Relaxed crystal structures

Li3B2 (P-6m2), relaxed in r2SCAN:
{"group": "P-6m2", "cell": {"a": 3.023, "c": 8.465}, "sites": [["B", "1c", "1/3", "2/3", 0], ["B", "1e", "2/3", "1/3", 0], ["Li", "2g", 0, 0, 0.1714], ["Li", "1d", "1/3", "2/3", 0.5]]}

Li3V2B6 (P-6m2), relaxed in r2SCAN:
{"group": "P-6m2", "cell": {"a": 2.973, "c": 14.865}, "sites": [["B", "1c", "1/3", "2/3", 0], ["B", "1e", "2/3", "1/3", 0], ["V", "2g", 0, 0, 0.1007], ["B", "2h", "1/3", "2/3", 0.2039], ["B", "2i", "2/3", "1/3", 0.2039], ["Li", "2g", 0, 0, 0.309], ["Li", "1d", "1/3", "2/3", 0.5]]}

Li3Nb2B6 (P-6m2), relaxed in r2SCAN:
{"group": "P-6m2", "cell": {"a": 3.045, "c": 15.538}, "sites": [["B", "1c", "1/3", "2/3", 0], ["B", "1e", "2/3", "1/3", 0], ["Nb", "2g", 0, 0, 0.1092], ["B", "2h", "1/3", "2/3", 0.2191], ["B", "2i", "2/3", "1/3", 0.2191], ["Li", "2g", 0, 0, 0.3181], ["Li", "1d", "1/3", "2/3", 0.5]]}

Li3Ti2B6 (P-6m2), relaxed in r2SCAN:
{"group": "P-6m2", "cell": {"a": 3.028, "c": 14.884}, "sites": [["B", "1c", "1/3", "2/3", 0], ["B", "1e", "2/3", "1/3", 0], ["Ti", "2g", 0, 0, 0.1081], ["B", "2h", "1/3", "2/3", 0.214], ["B", "2i", "2/3", "1/3", 0.214], ["Li", "2g", 0, 0, 0.3142], ["Li", "1d", "1/3", "2/3", 0.5]]}
